Relaxed structures from a DFT study of cyclo[CCCHCHCH] adsorbed on Mo(110) precovered with 10.7 O per nm²

They can include metastable forms and reference structures, such as a clean host or a free molecule. Learned potentials proposed many of the starting structures, and made any amorphous part.

A slab (C5H3Mo64O12), relaxed in rev-vdW-DF2 with the first 32 atoms held:
84
Lattice="10.9074 0 0 -3.6358 10.2836 0 0 0 25" pbc="T T F"
Mo 0 0 6
Mo 2.727 0 6
Mo 5.454 0 6
Mo 8.181 0 6
Mo -0.909 2.571 6
Mo 1.818 2.571 6
Mo 4.545 2.571 6
Mo 7.272 2.571 6
Mo -1.818 5.142 6
Mo 0.909 5.142 6
Mo 3.636 5.142 6
Mo 6.363 5.142 6
Mo -2.727 7.713 6
Mo 0 7.713 6
Mo 2.727 7.713 6
Mo 5.454 7.713 6
Mo 0.909 1.285 8.226
Mo 3.636 1.285 8.226
Mo 6.363 1.285 8.226
Mo 9.089 1.285 8.226
Mo 0 3.856 8.226
Mo 2.727 3.856 8.226
Mo 5.454 3.856 8.226
Mo 8.181 3.856 8.226
Mo -0.909 6.427 8.226
Mo 1.818 6.427 8.226
Mo 4.545 6.427 8.226
Mo 7.272 6.427 8.226
Mo -1.818 8.998 8.226
Mo 0.909 8.998 8.226
Mo 3.636 8.998 8.226
Mo 6.363 8.998 8.226
Mo 4.608 2.593 10.445
Mo 7.354 2.572 10.435
Mo -1.796 5.123 10.437
Mo 6.371 5.143 10.441
Mo 5.396 7.702 10.443
Mo -3.589 10.259 10.447
Mo -0.839 2.542 10.488
Mo 1.875 2.565 10.453
Mo 0.909 5.131 10.468
Mo 3.62 5.141 10.455
Mo -0.017 7.717 10.523
Mo 2.705 7.717 10.525
Mo 8.153 7.71 10.491
Mo -0.854 10.253 10.492
Mo 1.871 10.275 10.466
Mo 4.599 10.254 10.458
Mo 9.369 1.189 12.635
Mo 1.303 1.326 12.633
Mo 4.027 1.331 12.649
Mo 6.765 1.315 12.643
Mo 5.571 3.783 12.649
Mo 7.186 6.37 12.58
Mo 0.104 3.793 12.738
Mo 2.847 3.814 12.725
Mo 8.285 3.844 12.716
Mo -0.994 6.323 12.681
Mo 1.766 6.319 12.716
Mo 6.089 8.784 12.69
Mo 4.498 6.266 12.755
Mo -2.226 9.007 12.825
Mo 3.305 8.981 12.807
Mo 0.513 8.992 12.975
O 2.754 0.122 13.728
O 5.484 0.119 13.727
O 7.237 10.275 13.678
O 9.613 2.8 13.857
O 1.466 2.882 13.924
O 4.234 2.929 13.899
O 6.893 2.897 13.889
O 0.335 5.442 13.904
O 8.442 5.497 13.896
O -0.94 7.933 13.906
O 1.896 7.93 13.914
O 3.111 5.422 13.957
C 5.923 7.138 14.235
C 4.711 8.039 14.245
C 6.175 6.801 15.604
C 4.344 8.159 15.632
H 6.992 6.153 15.923
H 3.491 8.733 15.991
C 5.224 7.419 16.426
H 5.175 7.336 17.51

A slab (C5H3Mo64O12), relaxed in rev-vdW-DF2 with the first 32 atoms held:
84
Lattice="10.9074 0 0 -3.6358 10.2836 0 0 0 25" pbc="T T F"
Mo 0 0 6
Mo 2.727 0 6
Mo 5.454 0 6
Mo 8.181 0 6
Mo -0.909 2.571 6
Mo 1.818 2.571 6
Mo 4.545 2.571 6
Mo 7.272 2.571 6
Mo -1.818 5.142 6
Mo 0.909 5.142 6
Mo 3.636 5.142 6
Mo 6.363 5.142 6
Mo -2.727 7.713 6
Mo 0 7.713 6
Mo 2.727 7.713 6
Mo 5.454 7.713 6
Mo 0.909 1.285 8.226
Mo 3.636 1.285 8.226
Mo 6.363 1.285 8.226
Mo 9.089 1.285 8.226
Mo 0 3.856 8.226
Mo 2.727 3.856 8.226
Mo 5.454 3.856 8.226
Mo 8.181 3.856 8.226
Mo -0.909 6.427 8.226
Mo 1.818 6.427 8.226
Mo 4.545 6.427 8.226
Mo 7.272 6.427 8.226
Mo -1.818 8.998 8.226
Mo 0.909 8.998 8.226
Mo 3.636 8.998 8.226
Mo 6.363 8.998 8.226
Mo -1.785 5.12 10.443
Mo 5.478 7.699 10.448
Mo -0.896 2.566 10.487
Mo 1.834 2.557 10.48
Mo 4.554 2.558 10.479
Mo 7.299 2.555 10.462
Mo 0.922 5.136 10.489
Mo 3.65 5.128 10.453
Mo 6.372 5.128 10.454
Mo -2.71 7.702 10.456
Mo 0.029 7.694 10.458
Mo 2.77 7.68 10.464
Mo -3.617 10.277 10.474
Mo -0.889 10.266 10.491
Mo 1.853 10.253 10.476
Mo 4.584 10.258 10.494
Mo 5.471 3.736 12.639
Mo 7.292 6.395 12.561
Mo -1.679 9 12.649
Mo 0.999 1.25 12.743
Mo 3.746 1.2 12.732
Mo 6.456 1.216 12.708
Mo 9.21 1.252 12.731
Mo 0.045 3.797 12.723
Mo 2.771 3.771 12.724
Mo 8.176 3.845 12.735
Mo 1.873 6.332 12.658
Mo -0.909 6.425 12.733
Mo 1.096 8.897 12.726
Mo 3.806 8.932 12.678
Mo 4.583 6.358 12.757
Mo 6.548 8.961 12.77
O 5.084 0.233 13.899
O 2.324 0.283 13.899
O 7.759 0.284 13.863
O 10.527 0.295 13.948
O 1.365 2.875 13.926
O 4.103 2.856 13.896
O 6.777 2.896 13.882
O 9.514 2.904 13.903
O 3.182 5.44 13.907
O 0.452 5.487 13.861
O 8.559 5.514 13.869
O -0.379 8.057 13.863
C 6.193 7.183 14.238
C 4.973 8.034 14.233
C 6.514 6.961 15.621
C 4.648 8.277 15.617
H 7.359 6.363 15.96
H 3.821 8.899 15.957
C 5.575 7.619 16.429
H 5.573 7.624 17.518

A slab (C5H3Mo64O12), relaxed in rev-vdW-DF2 with the first 32 atoms held:
84
Lattice="10.9074 0 0 -3.6358 10.2836 0 0 0 25" pbc="T T F"
Mo 0 0 6
Mo 2.727 0 6
Mo 5.454 0 6
Mo 8.181 0 6
Mo -0.909 2.571 6
Mo 1.818 2.571 6
Mo 4.545 2.571 6
Mo 7.272 2.571 6
Mo -1.818 5.142 6
Mo 0.909 5.142 6
Mo 3.636 5.142 6
Mo 6.363 5.142 6
Mo -2.727 7.713 6
Mo 0 7.713 6
Mo 2.727 7.713 6
Mo 5.454 7.713 6
Mo 0.909 1.285 8.226
Mo 3.636 1.285 8.226
Mo 6.363 1.285 8.226
Mo 9.089 1.285 8.226
Mo 0 3.856 8.226
Mo 2.727 3.856 8.226
Mo 5.454 3.856 8.226
Mo 8.181 3.856 8.226
Mo -0.909 6.427 8.226
Mo 1.818 6.427 8.226
Mo 4.545 6.427 8.226
Mo 7.272 6.427 8.226
Mo -1.818 8.998 8.226
Mo 0.909 8.998 8.226
Mo 3.636 8.998 8.226
Mo 6.363 8.998 8.226
Mo 0.014 0.009 10.427
Mo -0.893 2.598 10.45
Mo 3.65 5.108 10.446
Mo 4.568 10.265 10.422
Mo 4.589 2.522 10.493
Mo 7.318 2.532 10.47
Mo 1.845 2.555 10.472
Mo -1.801 5.138 10.471
Mo 0.923 5.141 10.472
Mo 6.396 5.116 10.45
Mo 0.004 7.697 10.492
Mo 2.753 7.678 10.488
Mo 5.477 7.701 10.465
Mo 8.175 7.712 10.485
Mo 1.859 10.233 10.503
Mo -0.891 10.256 10.492
Mo 5.537 3.686 12.637
Mo 6.316 9.19 12.609
Mo 6.574 1.06 12.697
Mo 3.758 1.171 12.746
Mo 1.027 1.319 12.652
Mo 9.302 1.422 12.665
Mo 2.831 3.785 12.726
Mo 0.112 3.875 12.712
Mo 4.645 6.215 12.686
Mo 1.898 6.298 12.737
Mo -0.851 6.427 12.743
Mo 7.29 6.425 12.662
Mo 3.676 8.721 12.732
Mo -1.852 9 12.739
Mo 8.213 3.921 12.76
Mo 0.98 8.888 12.759
O 8.228 0.008 13.71
O 6.865 2.804 13.827
O 5.108 0.257 13.902
O 2.25 0.361 13.902
O 4.171 2.834 13.881
O 1.403 2.885 13.894
O 9.609 2.944 13.911
O 3.268 5.401 13.939
O 0.454 5.495 13.947
O 8.581 5.523 13.919
O -0.508 8.085 13.922
O 2.307 7.932 13.957
C 5.849 7.505 14.075
C 7.298 8.05 14.152
C 5.44 7.404 15.456
C 7.59 8.164 15.544
H 4.448 7.072 15.764
H -2.36 8.51 15.934
C 6.481 7.777 16.308
H 6.436 7.776 17.396

A slab (C5H3Mo64O12), relaxed in rev-vdW-DF2 with the first 32 atoms held:
84
Lattice="10.9074 0 0 -3.6358 10.2836 0 0 0 25" pbc="T T F"
Mo 0 0 6
Mo 2.727 0 6
Mo 5.454 0 6
Mo 8.181 0 6
Mo -0.909 2.571 6
Mo 1.818 2.571 6
Mo 4.545 2.571 6
Mo 7.272 2.571 6
Mo -1.818 5.142 6
Mo 0.909 5.142 6
Mo 3.636 5.142 6
Mo 6.363 5.142 6
Mo -2.727 7.713 6
Mo 0 7.713 6
Mo 2.727 7.713 6
Mo 5.454 7.713 6
Mo 0.909 1.285 8.226
Mo 3.636 1.285 8.226
Mo 6.363 1.285 8.226
Mo 9.089 1.285 8.226
Mo 0 3.856 8.226
Mo 2.727 3.856 8.226
Mo 5.454 3.856 8.226
Mo 8.181 3.856 8.226
Mo -0.909 6.427 8.226
Mo 1.818 6.427 8.226
Mo 4.545 6.427 8.226
Mo 7.272 6.427 8.226
Mo -1.818 8.998 8.226
Mo 0.909 8.998 8.226
Mo 3.636 8.998 8.226
Mo 6.363 8.998 8.226
Mo 0.01 0.002 10.443
Mo -1.773 5.113 10.447
Mo 6.376 5.119 10.446
Mo 7.314 2.542 10.475
Mo -0.879 2.551 10.497
Mo 1.833 2.565 10.455
Mo 4.554 2.561 10.483
Mo 0.919 5.138 10.49
Mo 3.639 5.134 10.466
Mo -2.71 7.706 10.455
Mo 0.027 7.692 10.457
Mo 2.753 7.689 10.497
Mo 5.463 7.694 10.451
Mo -0.893 10.278 10.454
Mo 1.856 10.254 10.483
Mo 4.589 10.253 10.502
Mo 5.51 3.748 12.648
Mo 7.309 6.368 12.553
Mo -1.744 8.987 12.554
Mo 1.04 1.238 12.721
Mo 6.486 1.201 12.709
Mo 9.224 1.202 12.749
Mo 3.735 1.268 12.659
Mo 0.092 3.807 12.722
Mo 2.795 3.826 12.723
Mo 8.214 3.816 12.734
Mo -0.898 6.406 12.728
Mo 1.89 6.374 12.741
Mo 0.948 8.993 12.732
Mo 4.64 6.306 12.773
Mo 3.775 8.867 12.761
Mo 6.481 8.9 12.754
O 10.676 0.206 13.918
O 4.998 0.342 13.883
O 7.776 0.287 13.888
O 1.426 2.832 13.907
O 4.13 2.868 13.87
O 6.805 2.894 13.885
O 9.569 2.863 13.883
O 3.233 5.424 13.949
O 0.431 5.473 13.892
O 8.569 5.483 13.863
O -0.554 8.111 13.859
O 2.266 8.054 13.895
C 6.236 7.14 14.246
C 5.018 7.991 14.279
C 6.585 6.899 15.622
C 4.718 8.212 15.667
H 7.436 6.296 15.935
H 3.878 8.805 16.025
C 5.667 7.551 16.454
H 5.686 7.542 17.543

A slab (C5H3Mo64O12), relaxed in rev-vdW-DF2 with the first 32 atoms held:
84
Lattice="10.9074 0 0 -3.6358 10.2836 0 0 0 25" pbc="T T F"
Mo 0 0 6
Mo 2.727 0 6
Mo 5.454 0 6
Mo 8.181 0 6
Mo -0.909 2.571 6
Mo 1.818 2.571 6
Mo 4.545 2.571 6
Mo 7.272 2.571 6
Mo -1.818 5.142 6
Mo 0.909 5.142 6
Mo 3.636 5.142 6
Mo 6.363 5.142 6
Mo -2.727 7.713 6
Mo 0 7.713 6
Mo 2.727 7.713 6
Mo 5.454 7.713 6
Mo 0.909 1.285 8.226
Mo 3.636 1.285 8.226
Mo 6.363 1.285 8.226
Mo 9.089 1.285 8.226
Mo 0 3.856 8.226
Mo 2.727 3.856 8.226
Mo 5.454 3.856 8.226
Mo 8.181 3.856 8.226
Mo -0.909 6.427 8.226
Mo 1.818 6.427 8.226
Mo 4.545 6.427 8.226
Mo 7.272 6.427 8.226
Mo -1.818 8.998 8.226
Mo 0.909 8.998 8.226
Mo 3.636 8.998 8.226
Mo 6.363 8.998 8.226
Mo -1.794 5.122 10.445
Mo 3.634 5.131 10.439
Mo 6.372 5.123 10.444
Mo 0.002 7.706 10.445
Mo 2.75 7.685 10.447
Mo 5.449 7.682 10.42
Mo 7.326 2.538 10.466
Mo -0.874 2.551 10.489
Mo 1.842 2.578 10.467
Mo 4.576 2.566 10.469
Mo 0.913 5.142 10.485
Mo -2.718 7.711 10.48
Mo 4.583 10.246 10.505
Mo -3.594 10.263 10.479
Mo -0.896 10.268 10.528
Mo 1.841 10.263 10.476
Mo 5.506 3.738 12.633
Mo 7.266 6.356 12.571
Mo 6.521 1.218 12.708
Mo 9.328 1.179 12.702
Mo 3.814 1.267 12.738
Mo 1.146 1.433 12.709
Mo 2.81 3.833 12.717
Mo 8.22 3.809 12.723
Mo 0.039 3.855 12.74
Mo 4.512 6.305 12.734
Mo 1.828 6.367 12.663
Mo -0.95 6.451 12.688
Mo 6.298 8.716 12.682
Mo 1.016 8.905 12.664
Mo 3.705 8.899 12.704
Mo -2.028 9.154 12.919
O 7.26 10.224 13.717
O 7.838 0.266 13.839
O -0.546 8.162 13.764
O 5.126 0.241 13.864
O 2.42 0.473 13.939
O 4.146 2.92 13.903
O 6.818 2.878 13.877
O 9.56 2.85 13.884
O 3.115 5.47 13.94
O 8.532 5.503 13.865
O 0.405 5.557 13.863
O 1.385 2.995 13.96
C 6.032 7.009 14.252
C 4.88 7.965 14.266
C 6.28 6.677 15.625
C 4.544 8.161 15.65
H 7.054 5.982 15.949
H 3.764 8.834 16.004
C 5.379 7.37 16.445
H 5.338 7.304 17.531

A slab (Mo64O12), relaxed in rev-vdW-DF2 with the first 32 atoms held:
76
Lattice="10.9074 0 0 -3.6358 10.2836 0 0 0 25" pbc="T T F"
Mo 0 0 6
Mo 2.727 0 6
Mo 5.454 0 6
Mo 8.181 0 6
Mo -0.909 2.571 6
Mo 1.818 2.571 6
Mo 4.545 2.571 6
Mo 7.272 2.571 6
Mo -1.818 5.142 6
Mo 0.909 5.142 6
Mo 3.636 5.142 6
Mo 6.363 5.142 6
Mo -2.727 7.713 6
Mo 0 7.713 6
Mo 2.727 7.713 6
Mo 5.454 7.713 6
Mo 0.909 1.285 8.226
Mo 3.636 1.285 8.226
Mo 6.363 1.285 8.226
Mo 9.089 1.285 8.226
Mo 0 3.856 8.226
Mo 2.727 3.856 8.226
Mo 5.454 3.856 8.226
Mo 8.181 3.856 8.226
Mo -0.909 6.427 8.226
Mo 1.818 6.427 8.226
Mo 4.545 6.427 8.226
Mo 7.272 6.427 8.226
Mo -1.818 8.998 8.226
Mo 0.909 8.998 8.226
Mo 3.636 8.998 8.226
Mo 6.363 8.998 8.226
Mo 5.461 7.687 10.406
Mo -3.63 10.271 10.445
Mo 7.324 2.542 10.493
Mo -0.88 2.552 10.494
Mo 1.833 2.572 10.46
Mo 4.569 2.561 10.484
Mo -1.781 5.119 10.469
Mo 0.916 5.143 10.487
Mo 3.649 5.138 10.467
Mo 6.394 5.124 10.457
Mo -2.713 7.697 10.469
Mo 0.024 7.693 10.472
Mo 2.741 7.698 10.478
Mo -0.89 10.27 10.459
Mo 1.864 10.253 10.496
Mo 4.581 10.251 10.483
Mo 4.623 6.309 12.643
Mo 7.256 6.395 12.582
Mo -1.76 9.006 12.574
Mo 6.534 1.19 12.732
Mo 1.089 1.285 12.701
Mo 3.76 1.264 12.658
Mo 5.517 3.741 12.664
Mo 0.084 3.822 12.735
Mo 2.796 3.814 12.723
Mo 1.872 6.367 12.736
Mo 3.779 8.835 12.701
Mo 6.444 8.896 12.654
Mo 0.938 8.984 12.749
Mo 9.257 1.22 12.756
Mo 8.216 3.814 12.751
Mo -0.908 6.429 12.75
O 10.794 0.064 13.826
O 7.864 0.202 13.866
O 5.029 0.334 13.878
O 1.423 2.854 13.923
O 4.129 2.858 13.872
O 6.809 2.876 13.901
O 9.575 2.861 13.904
O 0.422 5.484 13.908
O 3.294 5.459 13.885
O 8.501 5.526 13.866
O 2.328 8.028 13.875
O -0.558 8.133 13.888
